Relaxed structures: F-43m BN(110) on I-42m Cu2CdGeTe4(110)

6 cells of BN(110) on 1 of Cu2CdGeTe4(110), with [1-10] along [1-11]; the film is strained by −1.6% and −4.5% in the plane and +0.6% along its normal. The learned potential PET-MAD placed the film on the substrate, for up to three pairs of terminations. DFT then relaxed up to 6 Å on each side of the interface, with the rest of the substrate held and the rest of the film rigid, and the same atoms of each slab alone.

The interface (66 B, 6 Cd, 12 Cu, 6 Ge, 66 N and 24 Te atoms), relaxed in r2SCAN+rVV10:
180
Lattice="7.3862 0 0 -2.2611 7.0316 0 0 0 53.76" pbc="T T F"
Te 6.554 1.074 6.582
Cu 4.335 0.611 7.384
Te 5.493 4.441 8.54
Ge 5.101 7.031 8.743
Te 2.536 0.737 9.006
Cd 3.1 3.441 9.42
Te 6.14 0.991 10.879
Cu 6.117 3.588 10.884
Cu 1.556 7.014 11.099
Te 1.21 4.488 11.168
Cd 0 0 13.199
Te 2.683 0.89 13.199
Ge 2.563 3.516 13.199
Te 5.099 4.205 13.199
Te 1.234 4.484 15.25
Cu 3.693 0 15.374
Cu -1.131 3.516 15.374
Te 6.058 0.968 15.499
Ge 0 0 17.55
Te 2.537 0.689 17.55
Cd 2.563 3.516 17.55
Te 5.245 4.406 17.55
Te 6.058 0.968 19.601
Cu 3.693 0 19.725
Cu -1.131 3.516 19.725
Te 1.234 4.484 19.849
Cd 0 0 21.9
Te 2.683 0.89 21.9
Ge 2.563 3.516 21.9
Te 5.099 4.205 21.9
Te 1.234 4.484 23.952
Cu 3.693 0 24.076
Cu -1.131 3.516 24.076
Te 6.058 0.968 24.2
Ge 0 0 26.251
Te 2.537 0.689 26.251
Cd 2.563 3.516 26.251
Te 5.245 4.406 26.251
Te 6.021 0.978 28.288
Cu 3.569 0.068 28.524
Cu -1.123 3.559 28.457
Te 1.244 4.517 28.461
Cd -1.883 6.754 30.058
Ge 2.457 3.486 30.503
Te 5.104 4.065 30.711
Te 2.775 0.892 30.815
Te 1.457 4.994 32.314
Cu -1.126 5.267 32.638
N -1.512 6.52 34.243
N 3.283 2.969 34.302
N 5.743 2.963 34.312
B 2.031 3.733 34.32
N 3.399 6.541 34.3
N 0.942 6.561 34.34
N 0.812 2.913 34.355
B 1.978 0.206 34.546
B 6.892 0.175 34.531
B -0.395 3.647 34.482
B 4.512 3.643 34.513
B 4.449 0.198 34.563
N 1.999 1.212 35.625
N 4.465 1.222 35.625
N 6.93 1.194 35.619
B 0.786 2.083 35.592
B 3.245 2.102 35.568
B 5.718 2.079 35.588
N -0.362 4.727 35.584
N 2.094 4.728 35.579
N 4.562 4.727 35.58
B -1.573 5.58 35.596
B 0.891 5.592 35.596
B 3.34 5.588 35.565
B 1.971 0.326 36.923
B 4.43 0.322 36.927
B 6.888 0.318 36.92
N 0.815 2.959 36.911
N 3.279 2.963 36.902
N 5.747 2.958 36.907
B -0.392 3.841 36.912
B 2.067 3.847 36.891
B 4.53 3.838 36.913
N -1.542 6.467 36.898
N 0.917 6.471 36.913
N 3.379 6.466 36.905
N 1.999 1.2 38.19
N 4.461 1.2 38.19
N 6.923 1.2 38.19
B 0.785 2.087 38.19
B 3.247 2.087 38.19
B 5.709 2.087 38.19
N -0.363 4.716 38.19
N 2.099 4.716 38.19
N 4.561 4.716 38.19
B -1.576 5.603 38.19
B 0.886 5.603 38.19
B 3.348 5.603 38.19
B 1.966 0.33 39.474
B 4.428 0.33 39.474
B 6.89 0.33 39.474
N 0.818 2.958 39.474
N 3.28 2.958 39.474
N 5.742 2.958 39.474
B -0.395 3.845 39.474
B 2.067 3.845 39.474
B 4.529 3.845 39.474
N -1.543 6.474 39.474
N 0.919 6.474 39.474
N 3.381 6.474 39.474
N 1.999 1.2 40.759
N 4.461 1.2 40.759
N 6.923 1.2 40.759
B 0.785 2.087 40.758
B 3.247 2.087 40.758
B 5.709 2.087 40.758
N -0.363 4.716 40.759
N 2.099 4.716 40.759
N 4.561 4.716 40.759
B -1.576 5.603 40.758
B 0.886 5.603 40.758
B 3.348 5.603 40.758
B 1.966 0.33 42.043
B 4.428 0.33 42.043
B 6.89 0.33 42.043
N 0.818 2.958 42.043
N 3.28 2.958 42.043
N 5.742 2.958 42.043
B -0.395 3.845 42.043
B 2.067 3.845 42.043
B 4.529 3.845 42.043
N -1.543 6.474 42.043
N 0.919 6.474 42.043
N 3.381 6.474 42.043
N 1.999 1.2 43.327
N 4.461 1.2 43.327
N 6.923 1.2 43.327
B 0.785 2.087 43.327
B 3.247 2.087 43.327
B 5.709 2.087 43.327
N -0.363 4.716 43.327
N 2.099 4.716 43.327
N 4.561 4.716 43.327
B -1.576 5.603 43.327
B 0.886 5.603 43.327
B 3.348 5.603 43.327
B 1.966 0.327 44.589
B 4.428 0.327 44.589
B 6.891 0.327 44.589
N 0.819 2.957 44.608
N 3.281 2.957 44.608
N 5.743 2.957 44.608
B -0.395 3.843 44.589
B 2.067 3.843 44.589
B 4.529 3.843 44.589
N -1.543 6.473 44.608
N 0.919 6.473 44.608
N 3.381 6.473 44.608
N 2.002 1.213 45.909
N 4.465 1.213 45.909
N 6.927 1.213 45.909
B 0.787 2.084 45.931
B 3.249 2.084 45.931
B 5.712 2.084 45.931
N -0.359 4.729 45.909
N 2.103 4.729 45.909
N 4.565 4.729 45.909
B -1.574 5.6 45.931
B 0.888 5.6 45.931
B 3.35 5.6 45.931
B 1.967 0.141 46.967
B 4.429 0.141 46.967
B 6.891 0.141 46.967
B -0.395 3.656 46.967
B 2.067 3.656 46.967
B 4.529 3.656 46.967
N 0.83 2.987 47.205
N 3.292 2.987 47.205
N 5.754 2.987 47.205
N -1.532 6.503 47.205
N 0.93 6.503 47.205
N 3.392 6.503 47.205

The strained slab of F-43m BN(110) alone (66 B and 66 N atoms), relaxed in r2SCAN+rVV10:
132
Lattice="7.3862 0 0 -2.2611 7.0316 0 0 0 25.92" pbc="T T F"
N 0.821 2.978 6.513
N 3.285 2.979 6.513
N 5.744 2.979 6.512
N -1.541 6.496 6.511
N 0.922 6.493 6.509
N 3.384 6.492 6.511
B 1.959 0.138 6.735
B 4.42 0.138 6.735
B 6.882 0.138 6.738
B -0.404 3.655 6.737
B 2.058 3.652 6.74
B 4.521 3.657 6.739
N 1.992 1.197 7.802
N 4.453 1.198 7.802
N 6.917 1.199 7.803
B 0.78 2.067 7.777
B 3.239 2.067 7.776
B 5.702 2.068 7.775
N -0.369 4.715 7.803
N 2.091 4.713 7.804
N 4.555 4.716 7.805
B -1.583 5.584 7.775
B 0.879 5.582 7.773
B 3.34 5.581 7.776
B 1.959 0.314 9.122
B 4.421 0.314 9.122
B 6.882 0.315 9.123
N 0.807 2.946 9.108
N 3.268 2.945 9.107
N 5.732 2.946 9.107
B -0.404 3.83 9.122
B 2.058 3.829 9.122
B 4.519 3.828 9.121
N -1.554 6.465 9.107
N 0.91 6.462 9.105
N 3.372 6.463 9.107
N 1.99 1.193 10.392
N 4.452 1.193 10.392
N 6.914 1.193 10.392
B 0.776 2.08 10.392
B 3.238 2.08 10.392
B 5.7 2.08 10.392
N -0.372 4.709 10.392
N 2.09 4.709 10.392
N 4.552 4.709 10.392
B -1.585 5.596 10.392
B 0.877 5.596 10.392
B 3.339 5.596 10.392
B 1.957 0.322 11.676
B 4.419 0.322 11.676
B 6.881 0.322 11.676
N 0.809 2.951 11.676
N 3.271 2.951 11.676
N 5.733 2.951 11.676
B -0.405 3.838 11.676
B 2.057 3.838 11.676
B 4.519 3.838 11.676
N -1.553 6.467 11.676
N 0.909 6.467 11.676
N 3.372 6.467 11.676
N 1.99 1.193 12.96
N 4.452 1.193 12.96
N 6.914 1.193 12.96
B 0.776 2.08 12.96
B 3.238 2.08 12.96
B 5.7 2.08 12.96
N -0.372 4.709 12.96
N 2.09 4.709 12.96
N 4.552 4.709 12.96
B -1.585 5.596 12.96
B 0.877 5.596 12.96
B 3.339 5.596 12.96
B 1.957 0.322 14.244
B 4.419 0.322 14.244
B 6.881 0.322 14.244
N 0.809 2.951 14.244
N 3.271 2.951 14.244
N 5.733 2.951 14.244
B -0.405 3.838 14.244
B 2.057 3.838 14.244
B 4.519 3.838 14.244
N -1.553 6.467 14.244
N 0.909 6.467 14.244
N 3.372 6.467 14.244
N 1.99 1.193 15.529
N 4.452 1.193 15.529
N 6.914 1.193 15.529
B 0.776 2.08 15.528
B 3.238 2.08 15.528
B 5.7 2.08 15.528
N -0.372 4.709 15.529
N 2.09 4.709 15.529
N 4.552 4.709 15.529
B -1.585 5.596 15.528
B 0.877 5.596 15.528
B 3.339 5.596 15.528
B 1.957 0.32 16.791
B 4.419 0.32 16.791
B 6.881 0.32 16.791
N 0.81 2.95 16.81
N 3.272 2.95 16.81
N 5.734 2.95 16.81
B -0.404 3.835 16.791
B 2.058 3.835 16.791
B 4.52 3.835 16.791
N -1.552 6.465 16.81
N 0.91 6.465 16.81
N 3.372 6.465 16.81
N 1.993 1.206 18.11
N 4.455 1.206 18.11
N 6.917 1.206 18.11
B 0.778 2.077 18.132
B 3.24 2.077 18.132
B 5.702 2.077 18.132
N -0.368 4.722 18.11
N 2.094 4.722 18.11
N 4.556 4.722 18.11
B -1.583 5.593 18.132
B 0.879 5.593 18.132
B 3.341 5.593 18.132
B 1.957 0.134 19.169
B 4.42 0.134 19.169
B 6.882 0.134 19.169
B -0.404 3.649 19.169
B 2.058 3.649 19.169
B 4.52 3.649 19.169
N 0.82 2.98 19.407
N 3.283 2.98 19.407
N 5.745 2.98 19.407
N -1.541 6.496 19.407
N 0.921 6.496 19.407
N 3.383 6.496 19.407
